Relaxed surfaces of LiTi3O4 (Amm2)

Miller indices refer to the conventional cell with roughly a = 3.0 Å, b = 5.9 Å, c = 8.4 Å. A slab's termination, or an adsorbate's site, needn't be the most stable one. Unless it was free, the lattice is the bulk crystal's, which may come from another functional.

A (001) slab (3 Li, 12 O and 9 Ti atoms), relaxed in r2SCAN with the first 12 atoms held:
24
Lattice="2.9562 0 0 0 5.9294 0 0 0 25.4775" pbc="T T F"
Li 0 2.964 6.027
O 1.478 1.419 6.114
O 1.478 4.503 6.114
Ti 0 5.925 6.382
Ti 1.478 1.392 8.155
Ti 1.478 4.537 8.155
O 0 2.963 8.271
O 0 0 8.48
O 1.478 1.507 10.298
O 1.478 4.422 10.298
Li 0 0 10.403
Ti 0 2.965 10.545
Ti 1.478 1.581 12.364
Ti 1.478 4.348 12.364
O 0 0 12.472
O 0 2.965 12.68
O 1.478 1.455 14.508
O 1.478 4.474 14.508
Li 0 2.964 14.592
Ti 0 0 14.771
Ti 1.478 1.384 16.505
Ti 1.478 4.544 16.505
O 0 2.964 16.628
O 0 5.929 17.011

A (001) slab with H added as an adsorbate (1 H, 9 Li, 36 O and 27 Ti atoms, net moment 0.2 μB), relaxed in r2SCAN with the first 36 atoms held:
73
Lattice="2.9562 5.9294 0 -5.9124 5.9294 0 0 0 25.4775" pbc="T T F"
Li -2.956 2.964 6.027
Li 0 2.964 6.027
Li -2.956 8.893 6.027
O -4.434 4.503 6.114
O -1.478 4.503 6.114
O 1.478 4.503 6.114
O -4.434 7.348 6.114
O -1.478 7.348 6.114
O 1.478 7.348 6.114
Ti -2.956 5.925 6.382
Ti 0 5.925 6.382
Ti -2.956 11.855 6.382
Ti -4.434 4.537 8.155
Ti -1.478 4.537 8.155
Ti 1.478 4.537 8.155
Ti -4.434 7.321 8.155
Ti -1.478 7.321 8.155
Ti 1.478 7.321 8.155
O 0 2.963 8.271
O -2.956 8.893 8.271
O 0 8.893 8.271
O 0 0 8.48
O -2.956 5.929 8.48
O 0 5.929 8.48
O -1.478 1.507 10.298
O -1.478 4.422 10.298
O 1.478 4.422 10.298
O -4.434 7.437 10.298
O -1.478 7.437 10.298
O -1.478 10.351 10.298
Li 0 0 10.403
Li -2.956 5.929 10.403
Li 0 5.929 10.403
Ti -2.956 2.965 10.545
Ti 0 2.965 10.545
Ti -2.956 8.894 10.545
Ti -1.479 1.578 12.366
Ti -1.48 4.35 12.365
Ti 1.479 4.351 12.365
Ti -4.432 7.507 12.366
Ti -1.479 7.508 12.367
Ti -1.477 10.281 12.374
O -2.956 5.929 12.465
O -0.001 5.928 12.465
O -2.956 11.857 12.463
O -2.957 2.964 12.68
O 0 2.964 12.678
O -2.955 8.896 12.68
O -4.432 4.496 14.507
O -1.477 4.485 14.504
O 1.476 4.48 14.502
O -4.438 7.377 14.505
O -1.479 7.378 14.496
O 1.484 7.372 14.49
Li 0.004 2.968 14.591
Li -2.928 8.923 14.596
Li -0.036 8.925 14.595
Ti -2.962 5.931 14.779
Ti 0 5.931 14.766
Ti -2.951 11.852 14.777
Ti -1.492 4.536 16.509
Ti 1.494 4.539 16.51
Ti -4.431 7.327 16.508
Ti -1.491 7.343 16.509
Ti 1.489 7.328 16.489
O -2.929 2.955 16.554
O -0.002 2.963 16.615
O -2.979 8.882 16.564
Ti -4.434 4.509 16.712
O -0.007 0.017 16.978
O -2.948 5.947 16.975
O 0 5.944 16.98
H -1.473 10.132 18.461
